Relaxed structures from a DFT study of these cases:
- the etch step (*Ge)SiF3 + F2(g) → *GeF + SiF4(g) (F2 breaking the last Si-Ge back bond; once the site has reacted with 2 F2) on Si0.5Ge0.5(100)-(2×1), with one F on each dimer atom
- the etch step F2(g) → F (on a further Ge) + F (on a further Si), with the surface's Ge-Si parted (the first reaction of F2 near the Si-Ge back bond of (*Ge)SiF3; once the site has reacted with 2 F2) on Si0.5Ge0.5(100)-(2×1), with one F on each dimer atom

They can include metastable forms and reference structures, such as a clean host or a free molecule. Learned potentials proposed many of the starting structures, and made any amorphous part.

A slab (F10Ge28H16Si28), relaxed in r2SCAN+rVV10 with the first 32 atoms held:
82
Lattice="11.0667 0 0 0 11.0667 0 0 0 22.5" pbc="T T F"
H 3.598 0.842 6.015
H 9.121 0.841 6.005
H 4.704 1.916 6.021
H 10.257 1.954 6.036
H 0.807 3.582 6.037
H 6.372 3.599 6.016
H 1.93 4.685 6.029
H 7.483 4.721 6.046
H 9.133 6.326 6.044
H 3.584 6.371 6
H 4.724 7.489 6.036
H 10.237 7.505 6.044
H 0.831 9.102 6.049
H 6.342 9.119 6.042
H 1.928 10.234 6.016
H 7.467 10.225 6.018
Ge 2.767 0 6.959
Ge 8.3 0 6.959
Si 0 2.767 6.959
Ge 5.533 2.767 6.959
Ge 2.767 5.533 6.959
Si 8.3 5.533 6.959
Si 0 8.3 6.959
Si 5.533 8.3 6.959
Si 1.383 1.383 8.343
Ge 6.917 1.383 8.343
Si 4.15 4.15 8.343
Ge 9.683 4.15 8.343
Si 1.383 6.917 8.343
Si 6.917 6.917 8.343
Ge 4.15 9.683 8.343
Ge 9.683 9.683 8.343
Si 2.73 2.803 9.676
Si 0.052 5.514 9.705
Ge 5.551 5.523 9.72
Ge 2.737 8.287 9.738
Si 8.256 8.307 9.687
Si 5.545 11.053 9.722
Ge 0.007 0.025 9.758
Ge 8.321 2.757 9.782
Ge 4.117 1.39 11.011
Ge 9.663 6.906 10.99
Si 1.373 4.127 11.124
Si 6.946 4.173 11.102
Si 1.382 9.684 11.098
Si 9.711 1.396 11.172
Ge 4.162 6.92 11.168
Ge 6.908 9.668 11.164
Ge 5.539 2.785 12.413
Si 8.316 5.563 12.408
Ge 11.026 8.293 12.43
Si 2.763 11.05 12.389
Si 0.024 2.738 12.519
Ge 8.342 0.03 12.594
Ge 2.754 5.506 12.57
Si 5.51 8.295 12.594
Si 1.425 1.312 13.817
Ge 9.659 4.174 13.831
Si 6.911 6.821 13.827
Si 4.117 9.762 13.842
Ge 1.338 6.961 13.93
Si 9.795 9.707 13.904
Ge 6.833 1.398 13.958
Ge 4.197 4.115 13.971
Si 5.008 0.43 15.136
Ge 3.274 2.16 15.095
Ge 7.767 3.318 15.127
Ge 8.173 8.417 15.097
Ge 2.269 8.892 15.095
Si 0.514 10.639 15.11
Si 6.033 5.082 15.15
Si 0.075 5.416 15.2
F 6.922 9.629 15.394
F 1.118 4.367 15.789
F 10.388 6.079 16.419
F 5.693 5.54 16.636
F 0.133 11.063 16.595
F 5.233 0.131 16.679
F 8.549 7.983 16.717
F 2.725 8.479 16.724
F 2.851 2.443 16.758
F 8.279 2.953 16.75

A slab (F10Ge28H16Si28), relaxed in r2SCAN+rVV10 with the first 32 atoms held:
82
Lattice="11.0667 0 0 0 11.0667 0 0 0 25" pbc="T T F"
H 3.598 0.842 6.015
H 9.121 0.841 6.005
H 4.704 1.916 6.021
H 10.257 1.954 6.036
H 0.807 3.582 6.037
H 6.372 3.599 6.016
H 1.93 4.685 6.029
H 7.483 4.721 6.046
H 9.133 6.326 6.044
H 3.584 6.371 6
H 4.724 7.489 6.036
H 10.237 7.505 6.044
H 0.831 9.102 6.049
H 6.342 9.119 6.042
H 1.928 10.234 6.016
H 7.467 10.225 6.018
Ge 2.767 0 6.959
Ge 8.3 0 6.959
Si 0 2.767 6.959
Ge 5.533 2.767 6.959
Ge 2.767 5.533 6.959
Si 8.3 5.533 6.959
Si 0 8.3 6.959
Si 5.533 8.3 6.959
Si 1.383 1.383 8.343
Ge 6.917 1.383 8.343
Si 4.15 4.15 8.343
Ge 9.683 4.15 8.343
Si 1.383 6.917 8.343
Si 6.917 6.917 8.343
Ge 4.15 9.683 8.343
Ge 9.683 9.683 8.343
Si 2.73 2.803 9.676
Si 0.052 5.514 9.705
Ge 5.551 5.523 9.72
Ge 2.736 8.287 9.738
Si 8.256 8.307 9.687
Si 5.545 11.053 9.722
Ge 0.007 0.025 9.758
Ge 8.321 2.757 9.782
Ge 4.117 1.39 11.011
Ge 9.662 6.906 10.99
Si 1.374 4.127 11.124
Si 6.946 4.173 11.102
Si 1.382 9.683 11.098
Si 9.711 1.396 11.172
Ge 4.162 6.92 11.168
Ge 6.908 9.667 11.164
Ge 5.539 2.785 12.413
Si 8.316 5.563 12.408
Ge 11.026 8.293 12.43
Si 2.763 11.049 12.389
Si 0.024 2.738 12.518
Ge 8.342 0.031 12.594
Ge 2.754 5.507 12.57
Si 5.51 8.294 12.593
Si 1.426 1.312 13.816
Ge 9.66 4.174 13.831
Si 6.911 6.821 13.827
Si 4.117 9.762 13.842
Ge 1.338 6.962 13.931
Si 9.795 9.708 13.904
Ge 6.834 1.398 13.958
Ge 4.197 4.115 13.972
Si 5.008 0.43 15.136
Ge 3.274 2.16 15.095
Ge 7.767 3.318 15.126
Ge 8.175 8.416 15.097
Ge 2.269 8.893 15.096
Si 0.515 10.639 15.109
Si 6.034 5.082 15.151
Si 0.076 5.415 15.201
F 6.923 9.627 15.398
F 1.121 4.366 15.787
F 10.392 6.074 16.423
F 5.695 5.538 16.637
F 0.134 11.063 16.595
F 5.233 0.132 16.679
F 8.552 7.981 16.716
F 2.724 8.48 16.725
F 2.849 2.442 16.758
F 8.277 2.954 16.75

A slab (F12Ge28H16Si28), relaxed in r2SCAN+rVV10 with the first 32 atoms held:
84
Lattice="11.0667 0 0 0 11.0667 0 0 0 25" pbc="T T F"
H 3.598 0.842 6.015
H 9.121 0.841 6.005
H 4.704 1.916 6.021
H 10.257 1.954 6.036
H 0.807 3.582 6.037
H 6.372 3.599 6.016
H 1.93 4.685 6.029
H 7.483 4.721 6.046
H 9.133 6.326 6.044
H 3.584 6.371 6
H 4.724 7.489 6.036
H 10.237 7.505 6.044
H 0.831 9.102 6.049
H 6.342 9.119 6.042
H 1.928 10.234 6.016
H 7.467 10.225 6.018
Ge 2.767 0 6.959
Ge 8.3 0 6.959
Si 0 2.767 6.959
Ge 5.533 2.767 6.959
Ge 2.767 5.533 6.959
Si 8.3 5.533 6.959
Si 0 8.3 6.959
Si 5.533 8.3 6.959
Si 1.383 1.383 8.343
Ge 6.917 1.383 8.343
Si 4.15 4.15 8.343
Ge 9.683 4.15 8.343
Si 1.383 6.917 8.343
Si 6.917 6.917 8.343
Ge 4.15 9.683 8.343
Ge 9.683 9.683 8.343
Si 2.723 2.8 9.668
Si 0.045 5.518 9.707
Ge 5.574 5.514 9.705
Ge 2.733 8.292 9.736
Si 8.256 8.3 9.69
Si 5.546 11.047 9.723
Ge 11.065 0.036 9.773
Ge 8.322 2.762 9.787
Ge 4.102 1.38 10.995
Ge 9.637 6.882 11.007
Si 1.367 4.124 11.114
Si 6.95 4.175 11.115
Ge 4.217 6.947 11.123
Si 1.361 9.666 11.109
Si 9.716 1.429 11.2
Ge 6.917 9.664 11.168
Ge 5.531 2.766 12.387
Si 2.741 11.049 12.38
Ge 2.855 5.467 12.465
Si 8.303 5.554 12.46
Ge 10.988 8.266 12.459
Ge 8.351 0.026 12.59
Si 0.019 2.787 12.57
Si 5.524 8.295 12.616
Si 1.411 1.31 13.813
Ge 1.566 7.019 13.781
Si 4.105 9.779 13.828
Ge 6.796 1.361 13.92
Ge 4.214 4.106 13.949
Ge 9.64 4.186 13.915
Si 6.907 6.822 13.887
Si 9.769 9.7 13.936
F 1.002 5.607 14.899
Si 4.98 0.441 15.132
Ge 3.248 2.181 15.076
Ge 7.719 3.247 15.09
Ge 2.281 8.931 15.124
Si 0.495 10.643 15.12
Si 6.035 5.043 15.169
Ge 8.126 8.466 15.161
F 6.824 9.678 15.236
F 10.45 7.122 15.64
Si 10.309 5.516 15.787
F 8.805 5.563 16.389
F 0.132 0.005 16.607
F 5.21 0.139 16.673
F 2.738 2.583 16.691
F 8.228 2.77 16.686
F 5.654 5.469 16.651
F 2.749 8.463 16.729
F 8.344 8.28 16.851
F 0.031 4.897 16.992

A slab (F12Ge28H16Si28), relaxed in r2SCAN+rVV10 with the first 32 atoms held:
84
Lattice="11.0667 0 0 0 11.0667 0 0 0 25" pbc="T T F"
H 3.598 0.842 6.015
H 9.121 0.841 6.005
H 4.704 1.916 6.021
H 10.257 1.954 6.036
H 0.807 3.582 6.037
H 6.372 3.599 6.016
H 1.93 4.685 6.029
H 7.483 4.721 6.046
H 9.133 6.326 6.044
H 3.584 6.371 6
H 4.724 7.489 6.036
H 10.237 7.505 6.044
H 0.831 9.102 6.049
H 6.342 9.119 6.042
H 1.928 10.234 6.016
H 7.467 10.225 6.018
Ge 2.767 0 6.959
Ge 8.3 0 6.959
Si 0 2.767 6.959
Ge 5.533 2.767 6.959
Ge 2.767 5.533 6.959
Si 8.3 5.533 6.959
Si 0 8.3 6.959
Si 5.533 8.3 6.959
Si 1.383 1.383 8.343
Ge 6.917 1.383 8.343
Si 4.15 4.15 8.343
Ge 9.683 4.15 8.343
Si 1.383 6.917 8.343
Si 6.917 6.917 8.343
Ge 4.15 9.683 8.343
Ge 9.683 9.683 8.343
Ge 0.014 0.006 9.743
Si 2.731 2.81 9.671
Si 0.048 5.519 9.706
Ge 5.545 5.531 9.736
Ge 2.734 8.285 9.742
Si 8.261 8.306 9.689
Si 5.55 11.051 9.723
Ge 8.317 2.76 9.78
Ge 4.126 1.404 10.996
Ge 9.685 6.93 11.005
Si 9.686 1.345 11.132
Si 1.371 4.131 11.118
Si 6.967 4.192 11.117
Si 1.383 9.683 11.105
Ge 4.132 6.914 11.195
Ge 6.91 9.659 11.168
Si 0.046 2.65 12.429
Ge 5.537 2.807 12.403
Si 8.346 5.598 12.438
Si 2.779 11.059 12.368
Ge 11.03 8.315 12.472
Ge 8.34 0.017 12.616
Ge 2.708 5.506 12.616
Si 5.512 8.29 12.592
Ge 9.605 3.97 13.723
Si 1.429 1.295 13.794
Si 4.155 9.806 13.812
Ge 6.819 1.417 13.945
Si 6.917 6.844 13.855
Ge 4.198 4.128 13.969
Ge 1.346 7 13.984
Si 9.791 9.712 13.963
F 11.018 4.546 14.783
Si 4.999 0.464 15.134
Ge 3.249 2.186 15.077
Ge 2.333 8.943 15.053
Si 0.546 10.639 15.126
Ge 7.736 3.31 15.162
Si 6.029 5.099 15.161
Ge 8.12 8.461 15.156
F 6.867 9.722 15.239
F 9.502 6.157 15.645
Si 0.027 6.338 15.844
F 11.048 7.798 16.52
F 0.197 0.031 16.607
F 5.686 5.545 16.648
F 5.231 0.161 16.674
F 2.726 2.569 16.692
F 2.851 8.498 16.657
F 8.281 2.933 16.766
F 8.258 8.187 16.843
F 0.614 5.438 16.982

A slab (F12Ge28H16Si28), relaxed in r2SCAN+rVV10 with the first 32 atoms held:
84
Lattice="11.0667 0 0 0 11.0667 0 0 0 25" pbc="T T F"
H 3.6 0.84 6.01
H 9.12 0.84 6.01
H 4.7 1.92 6.02
H 10.26 1.95 6.04
H 0.81 3.58 6.04
H 6.37 3.6 6.02
H 1.93 4.68 6.03
H 7.48 4.72 6.05
H 9.13 6.33 6.04
H 3.58 6.37 6
H 4.72 7.49 6.04
H 10.24 7.5 6.04
H 0.83 9.1 6.05
H 6.34 9.12 6.04
H 1.93 10.23 6.02
H 7.47 10.22 6.02
Ge 2.77 0 6.96
Ge 8.3 0 6.96
Si 0 2.77 6.96
Ge 5.53 2.77 6.96
Ge 2.77 5.53 6.96
Si 8.3 5.53 6.96
Si 0 8.3 6.96
Si 5.53 8.3 6.96
Si 1.38 1.38 8.34
Ge 6.92 1.38 8.34
Si 4.15 4.15 8.34
Ge 9.68 4.15 8.34
Si 1.38 6.92 8.34
Si 6.92 6.92 8.34
Ge 4.15 9.68 8.34
Ge 9.68 9.68 8.34
Si 2.729 2.805 9.674
Si 0.049 5.516 9.702
Ge 5.531 5.533 9.69
Ge 2.73 8.292 9.739
Si 8.266 8.305 9.69
Si 5.548 11.049 9.718
Ge 0.012 0.018 9.785
Ge 8.328 2.746 9.774
Ge 4.104 1.374 11.001
Si 6.884 4.135 11.033
Ge 9.657 6.889 11
Si 1.398 4.159 11.124
Si 1.368 9.642 11.14
Si 9.731 1.43 11.205
Ge 4.179 6.94 11.152
Ge 6.928 9.679 11.162
Si 8.206 5.542 12.306
Ge 5.534 2.755 12.404
Si 2.759 11.044 12.392
Ge 11.025 8.219 12.499
Ge 8.375 0.025 12.605
Si 0.071 2.792 12.556
Ge 2.799 5.528 12.563
Si 5.527 8.31 12.586
Ge 9.5 4.157 13.742
Si 1.442 1.32 13.829
Si 6.903 6.811 13.8
Si 4.172 9.807 13.832
Si 9.81 9.689 13.924
Ge 6.863 1.401 13.957
Ge 4.217 4.108 13.956
Ge 1.442 6.962 13.99
F 10.07 5.589 14.706
Si 5.046 0.453 15.144
Ge 3.295 2.165 15.097
Ge 8.247 8.315 15.084
Ge 2.337 8.948 15.065
Si 0.538 10.638 15.109
Ge 7.723 3.321 15.176
Si 6.017 5.101 15.161
F 0.815 4.053 15.561
F 7.023 9.471 15.608
Si 1.125 5.583 15.885
F 2.62 5.528 16.413
F 5.674 5.587 16.632
F 8.818 7.655 16.567
F 0.17 11.046 16.602
F 5.286 0.133 16.68
F 2.732 8.532 16.712
F 2.861 2.484 16.752
F 8.272 2.929 16.775
F 0.222 6.084 17.056

A slab (F10Ge28H16Si27), relaxed in r2SCAN+rVV10 with the first 32 atoms held:
81
Lattice="11.0667 0 0 0 11.0667 0 0 0 25" pbc="T T F"
H 3.6 0.84 6.01
H 9.12 0.84 6.01
H 4.7 1.92 6.02
H 10.26 1.95 6.04
H 0.81 3.58 6.04
H 6.37 3.6 6.02
H 1.93 4.68 6.03
H 7.48 4.72 6.05
H 9.13 6.33 6.04
H 3.58 6.37 6
H 4.72 7.49 6.04
H 10.24 7.5 6.04
H 0.83 9.1 6.05
H 6.34 9.12 6.04
H 1.93 10.23 6.02
H 7.47 10.22 6.02
Ge 2.77 0 6.96
Ge 8.3 0 6.96
Si 0 2.77 6.96
Ge 5.53 2.77 6.96
Ge 2.77 5.53 6.96
Si 8.3 5.53 6.96
Si 0 8.3 6.96
Si 5.53 8.3 6.96
Si 1.38 1.38 8.34
Ge 6.92 1.38 8.34
Si 4.15 4.15 8.34
Ge 9.68 4.15 8.34
Si 1.38 6.92 8.34
Si 6.92 6.92 8.34
Ge 4.15 9.68 8.34
Ge 9.68 9.68 8.34
Ge 11.065 0.034 9.716
Si 2.731 2.8 9.672
Si 0.048 5.517 9.701
Ge 2.749 8.276 9.733
Si 8.255 8.299 9.693
Si 5.548 11.048 9.72
Ge 8.31 2.765 9.778
Ge 5.547 5.526 9.759
Ge 4.14 1.407 11.007
Ge 9.688 6.922 11.002
Si 1.427 9.75 11.021
Si 9.671 1.348 11.128
Si 1.345 4.102 11.114
Si 6.995 4.197 11.149
Ge 4.099 6.893 11.236
Ge 6.887 9.643 11.169
Ge 11.062 8.417 12.319
Si 0.021 2.639 12.444
Ge 5.542 2.809 12.419
Si 2.802 11.048 12.378
Si 8.414 5.568 12.486
Ge 8.313 0.016 12.595
Si 5.511 8.258 12.62
Ge 2.647 5.452 12.66
Si 1.437 1.29 13.782
Ge 9.688 3.968 13.857
Si 6.949 6.809 13.853
Ge 1.256 7.105 13.896
Si 4.117 9.74 13.852
Si 9.807 9.718 13.871
Ge 6.803 1.387 13.956
Ge 4.194 4.113 14.002
F 10.829 6.766 14.812
F 11.013 4.337 14.963
Si 4.987 0.417 15.149
Ge 3.25 2.156 15.091
Ge 8.281 8.358 15.097
Ge 2.258 8.939 15.145
Si 0.497 10.665 15.107
Ge 7.738 3.27 15.183
Si 6.045 5.078 15.174
F 7.058 9.558 15.54
F 0.082 0.065 16.569
F 8.79 7.783 16.635
F 5.239 0.108 16.684
F 2.734 2.495 16.717
F 5.703 5.541 16.657
F 8.176 2.855 16.81
F 2.747 8.534 16.762

A slab (F10Ge28H16Si27), relaxed in r2SCAN+rVV10 with the first 32 atoms held:
81
Lattice="11.0667 0 0 0 11.0667 0 0 0 25" pbc="T T F"
H 3.6 0.84 6.01
H 9.12 0.84 6.01
H 4.7 1.92 6.02
H 10.26 1.95 6.04
H 0.81 3.58 6.04
H 6.37 3.6 6.02
H 1.93 4.68 6.03
H 7.48 4.72 6.05
H 9.13 6.33 6.04
H 3.58 6.37 6
H 4.72 7.49 6.04
H 10.24 7.5 6.04
H 0.83 9.1 6.05
H 6.34 9.12 6.04
H 1.93 10.23 6.02
H 7.47 10.22 6.02
Ge 2.77 0 6.96
Ge 8.3 0 6.96
Si 0 2.77 6.96
Ge 5.53 2.77 6.96
Ge 2.77 5.53 6.96
Si 8.3 5.53 6.96
Si 0 8.3 6.96
Si 5.53 8.3 6.96
Si 1.38 1.38 8.34
Ge 6.92 1.38 8.34
Si 4.15 4.15 8.34
Ge 9.68 4.15 8.34
Si 1.38 6.92 8.34
Si 6.92 6.92 8.34
Ge 4.15 9.68 8.34
Ge 9.68 9.68 8.34
Ge 11.065 0.036 9.716
Si 2.731 2.8 9.672
Si 0.047 5.517 9.701
Ge 2.749 8.276 9.732
Si 8.256 8.298 9.693
Si 5.547 11.048 9.72
Ge 8.31 2.765 9.779
Ge 5.549 5.526 9.759
Ge 4.139 1.407 11.007
Ge 9.688 6.922 11.003
Si 1.428 9.752 11.019
Si 9.671 1.35 11.13
Si 1.344 4.102 11.112
Si 6.997 4.197 11.151
Ge 4.101 6.893 11.233
Ge 6.886 9.642 11.169
Ge 11.063 8.42 12.315
Si 0.022 2.642 12.446
Ge 5.542 2.809 12.418
Si 2.802 11.048 12.378
Si 8.416 5.568 12.489
Ge 8.312 0.016 12.594
Si 5.51 8.257 12.62
Ge 2.649 5.451 12.654
Si 1.436 1.289 13.783
Ge 9.684 3.964 13.864
Si 6.948 6.808 13.853
Ge 1.257 7.102 13.886
Si 4.112 9.735 13.853
Si 9.807 9.718 13.869
Ge 6.798 1.381 13.955
Ge 4.192 4.112 14
F 10.822 6.737 14.779
F 10.989 4.307 14.999
Si 4.982 0.413 15.148
Ge 3.249 2.155 15.091
Ge 8.282 8.356 15.095
Ge 2.252 8.933 15.146
Si 0.495 10.664 15.106
Ge 7.731 3.263 15.182
Si 6.042 5.076 15.173
F 7.063 9.556 15.547
F 0.08 0.063 16.568
F 8.803 7.778 16.628
F 5.236 0.105 16.683
F 2.736 2.496 16.718
F 5.701 5.539 16.656
F 8.169 2.852 16.81
F 2.742 8.531 16.764

A slab (F10Ge28H16Si27), relaxed in r2SCAN+rVV10 with the first 32 atoms held:
81
Lattice="11.0667 0 0 0 11.0667 0 0 0 25" pbc="T T F"
H 3.6 0.84 6.01
H 9.12 0.84 6.01
H 4.7 1.92 6.02
H 10.26 1.95 6.04
H 0.81 3.58 6.04
H 6.37 3.6 6.02
H 1.93 4.68 6.03
H 7.48 4.72 6.05
H 9.13 6.33 6.04
H 3.58 6.37 6
H 4.72 7.49 6.04
H 10.24 7.5 6.04
H 0.83 9.1 6.05
H 6.34 9.12 6.04
H 1.93 10.23 6.02
H 7.47 10.22 6.02
Ge 2.77 0 6.96
Ge 8.3 0 6.96
Si 0 2.77 6.96
Ge 5.53 2.77 6.96
Ge 2.77 5.53 6.96
Si 8.3 5.53 6.96
Si 0 8.3 6.96
Si 5.53 8.3 6.96
Si 1.38 1.38 8.34
Ge 6.92 1.38 8.34
Si 4.15 4.15 8.34
Ge 9.68 4.15 8.34
Si 1.38 6.92 8.34
Si 6.92 6.92 8.34
Ge 4.15 9.68 8.34
Ge 9.68 9.68 8.34
Si 2.731 2.802 9.67
Si 0.046 5.52 9.702
Ge 5.527 5.536 9.683
Ge 2.725 8.297 9.738
Si 8.268 8.305 9.696
Si 5.549 11.049 9.719
Ge 0.013 0.014 9.79
Ge 8.329 2.743 9.775
Ge 4.106 1.374 11.003
Si 6.872 4.131 11.02
Ge 9.659 6.888 11.012
Si 1.395 4.153 11.111
Ge 4.182 6.951 11.144
Si 9.73 1.426 11.209
Si 1.363 9.633 11.155
Ge 6.93 9.685 11.166
Si 8.19 5.53 12.29
Ge 5.541 2.75 12.405
Si 2.756 11.048 12.39
Ge 2.82 5.501 12.536
Ge 11.041 8.185 12.536
Ge 8.381 0.024 12.618
Si 0.071 2.795 12.552
Si 5.521 8.322 12.588
Ge 9.543 4.211 13.736
Si 1.441 1.324 13.829
Si 6.902 6.817 13.785
Si 4.173 9.83 13.835
Si 9.822 9.679 13.932
Ge 6.894 1.435 13.97
Ge 4.227 4.11 13.951
Ge 1.58 6.968 14.019
F 10.204 5.692 14.477
Si 5.061 0.482 15.147
Ge 3.29 2.186 15.094
Ge 8.254 8.304 15.082
Ge 2.361 8.994 15.142
Si 0.532 10.655 15.128
Ge 7.767 3.371 15.187
Si 6.023 5.115 15.151
F 1.403 5.886 15.389
F 7.029 9.455 15.619
F 0.139 0.022 16.608
F 5.646 5.604 16.615
F 8.816 7.609 16.554
F 5.294 0.148 16.68
F 2.802 2.546 16.724
F 8.245 2.948 16.8
F 2.846 8.644 16.772

A slab (F12Ge28H16Si28), relaxed in r2SCAN+rVV10 with the first 32 atoms held:
84
Lattice="11.0667 0 0 0 11.0667 0 0 0 27.5" pbc="T T F"
H 3.6 0.84 6.01
H 9.12 0.84 6.01
H 4.7 1.92 6.02
H 10.26 1.95 6.04
H 0.81 3.58 6.04
H 6.37 3.6 6.02
H 1.93 4.68 6.03
H 7.48 4.72 6.05
H 9.13 6.33 6.04
H 3.58 6.37 6
H 4.72 7.49 6.04
H 10.24 7.5 6.04
H 0.83 9.1 6.05
H 6.34 9.12 6.04
H 1.93 10.23 6.02
H 7.47 10.22 6.02
Ge 2.77 0 6.96
Ge 8.3 0 6.96
Si 0 2.77 6.96
Ge 5.53 2.77 6.96
Ge 2.77 5.53 6.96
Si 8.3 5.53 6.96
Si 0 8.3 6.96
Si 5.53 8.3 6.96
Si 1.38 1.38 8.34
Ge 6.92 1.38 8.34
Si 4.15 4.15 8.34
Ge 9.68 4.15 8.34
Si 1.38 6.92 8.34
Si 6.92 6.92 8.34
Ge 4.15 9.68 8.34
Ge 9.68 9.68 8.34
Si 2.729 2.805 9.674
Si 0.049 5.516 9.702
Ge 5.531 5.533 9.69
Ge 2.73 8.292 9.739
Si 8.265 8.305 9.69
Si 5.548 11.049 9.718
Ge 0.012 0.018 9.785
Ge 8.328 2.746 9.774
Ge 4.104 1.374 11.001
Si 6.884 4.135 11.033
Ge 9.657 6.889 11
Si 1.398 4.159 11.124
Si 1.368 9.642 11.14
Si 9.731 1.43 11.205
Ge 4.179 6.94 11.152
Ge 6.928 9.679 11.162
Si 8.206 5.542 12.306
Ge 5.534 2.755 12.404
Si 2.759 11.044 12.392
Ge 11.025 8.219 12.499
Ge 8.375 0.025 12.605
Si 0.071 2.792 12.556
Ge 2.799 5.528 12.563
Si 5.527 8.31 12.586
Ge 9.5 4.157 13.742
Si 1.442 1.32 13.829
Si 6.903 6.811 13.8
Si 4.172 9.807 13.832
Si 9.81 9.689 13.924
Ge 6.862 1.401 13.957
Ge 4.217 4.108 13.956
Ge 1.442 6.962 13.99
F 10.07 5.589 14.706
Si 5.046 0.453 15.144
Ge 3.295 2.165 15.097
Ge 8.247 8.315 15.084
Ge 2.337 8.948 15.065
Si 0.538 10.638 15.109
Ge 7.723 3.321 15.176
Si 6.017 5.101 15.161
F 0.815 4.053 15.561
F 7.023 9.471 15.608
Si 1.125 5.583 15.885
F 2.62 5.528 16.413
F 5.674 5.587 16.632
F 8.818 7.655 16.567
F 0.17 11.046 16.602
F 5.286 0.133 16.68
F 2.732 8.532 16.712
F 2.861 2.484 16.752
F 8.272 2.929 16.775
F 0.222 6.084 17.056

A slab (F14Ge28H16Si28), relaxed in r2SCAN+rVV10 with the first 32 atoms held:
86
Lattice="11.0667 0 0 0 11.0667 0 0 0 27.5" pbc="T T F"
H 3.6 0.84 6.01
H 9.12 0.84 6.01
H 4.7 1.92 6.02
H 10.26 1.95 6.04
H 0.81 3.58 6.04
H 6.37 3.6 6.02
H 1.93 4.68 6.03
H 7.48 4.72 6.05
H 9.13 6.33 6.04
H 3.58 6.37 6
H 4.72 7.49 6.04
H 10.24 7.5 6.04
H 0.83 9.1 6.05
H 6.34 9.12 6.04
H 1.93 10.23 6.02
H 7.47 10.22 6.02
Ge 2.77 0 6.96
Ge 8.3 0 6.96
Si 0 2.77 6.96
Ge 5.53 2.77 6.96
Ge 2.77 5.53 6.96
Si 8.3 5.53 6.96
Si 0 8.3 6.96
Si 5.53 8.3 6.96
Si 1.38 1.38 8.34
Ge 6.92 1.38 8.34
Si 4.15 4.15 8.34
Ge 9.68 4.15 8.34
Si 1.38 6.92 8.34
Si 6.92 6.92 8.34
Ge 4.15 9.68 8.34
Ge 9.68 9.68 8.34
Si 2.728 2.805 9.674
Si 0.049 5.514 9.702
Ge 5.532 5.533 9.689
Ge 2.73 8.293 9.739
Si 8.266 8.305 9.69
Si 5.547 11.049 9.719
Ge 0.011 0.019 9.784
Ge 8.329 2.746 9.775
Ge 4.103 1.374 11.002
Si 6.884 4.135 11.034
Ge 9.656 6.886 10.999
Si 1.397 4.158 11.125
Si 1.368 9.644 11.139
Si 9.732 1.431 11.206
Ge 4.18 6.94 11.151
Ge 6.929 9.68 11.161
Si 8.207 5.54 12.309
Ge 5.533 2.755 12.403
Si 2.756 11.047 12.396
Ge 11.025 8.219 12.493
Ge 8.374 0.027 12.605
Si 0.07 2.792 12.56
Ge 2.8 5.528 12.559
Si 5.529 8.311 12.584
Ge 9.501 4.158 13.75
Si 1.439 1.32 13.84
Si 6.902 6.811 13.799
Si 4.178 9.811 13.83
Si 9.809 9.686 13.919
Ge 6.864 1.405 13.958
Ge 4.216 4.108 13.954
Ge 1.446 6.968 13.979
F 10.072 5.595 14.705
Si 5.047 0.457 15.146
Ge 3.295 2.169 15.103
Ge 8.247 8.314 15.083
Ge 2.346 8.947 15.057
Si 0.541 10.625 15.105
Ge 7.72 3.325 15.18
Si 6.013 5.103 15.159
F 0.838 4.064 15.512
F 7.024 9.475 15.601
Si 1.13 5.59 15.869
F 2.62 5.534 16.412
F 5.668 5.59 16.63
F 8.814 7.659 16.57
F 0.171 10.99 16.611
F 5.288 0.132 16.68
F 2.732 8.528 16.705
F 2.869 2.499 16.756
F 8.24 2.931 16.787
F 0.221 6.087 17.039
F 11.005 2.217 17.624
F 10.898 3.527 18.105

A slab (F14Ge28H16Si28), relaxed in r2SCAN+rVV10 with the first 32 atoms held:
86
Lattice="11.0667 0 0 0 11.0667 0 0 0 27.5" pbc="T T F"
H 3.6 0.84 6.01
H 9.12 0.84 6.01
H 4.7 1.92 6.02
H 10.26 1.95 6.04
H 0.81 3.58 6.04
H 6.37 3.6 6.02
H 1.93 4.68 6.03
H 7.48 4.72 6.05
H 9.13 6.33 6.04
H 3.58 6.37 6
H 4.72 7.49 6.04
H 10.24 7.5 6.04
H 0.83 9.1 6.05
H 6.34 9.12 6.04
H 1.93 10.23 6.02
H 7.47 10.22 6.02
Ge 2.77 0 6.96
Ge 8.3 0 6.96
Si 0 2.77 6.96
Ge 5.53 2.77 6.96
Ge 2.77 5.53 6.96
Si 8.3 5.53 6.96
Si 0 8.3 6.96
Si 5.53 8.3 6.96
Si 1.38 1.38 8.34
Ge 6.92 1.38 8.34
Si 4.15 4.15 8.34
Ge 9.68 4.15 8.34
Si 1.38 6.92 8.34
Si 6.92 6.92 8.34
Ge 4.15 9.68 8.34
Ge 9.68 9.68 8.34
Si 2.728 2.806 9.674
Si 0.049 5.516 9.703
Ge 5.53 5.534 9.69
Ge 2.731 8.291 9.739
Si 8.266 8.305 9.691
Si 5.549 11.049 9.718
Ge 0.012 0.016 9.783
Ge 8.327 2.746 9.774
Ge 4.106 1.376 10.999
Si 6.884 4.136 11.033
Ge 9.659 6.891 11.002
Si 1.398 4.162 11.126
Si 1.369 9.641 11.138
Si 9.731 1.428 11.201
Ge 4.177 6.939 11.156
Ge 6.928 9.678 11.162
Si 8.207 5.543 12.305
Ge 5.534 2.756 12.404
Si 2.761 11.044 12.385
Si 0.07 2.789 12.55
Ge 11.031 8.219 12.503
Ge 8.375 0.026 12.604
Ge 2.795 5.532 12.572
Si 5.527 8.309 12.587
Ge 9.497 4.148 13.734
Si 1.445 1.317 13.821
Si 6.905 6.811 13.803
Si 4.168 9.806 13.827
Si 9.814 9.692 13.922
Ge 6.86 1.399 13.956
Ge 4.217 4.108 13.958
Ge 1.44 6.967 14.007
F 10.077 5.576 14.7
Si 5.044 0.449 15.142
Ge 3.295 2.163 15.095
Ge 8.251 8.319 15.082
Ge 2.341 8.955 15.077
Si 0.537 10.647 15.111
Ge 7.724 3.318 15.173
Si 6.019 5.099 15.162
F 0.838 4.031 15.505
F 7.026 9.475 15.603
Si 1.103 5.559 15.879
F 2.59 5.525 16.435
F 0.147 0.026 16.588
F 5.675 5.583 16.634
F 8.829 7.669 16.568
F 5.285 0.129 16.677
F 2.855 2.479 16.748
F 2.793 8.549 16.71
F 8.282 2.927 16.77
F 0.17 5.989 17.053
F 0.115 8.679 18.051
F 1.011 8.05 18.92
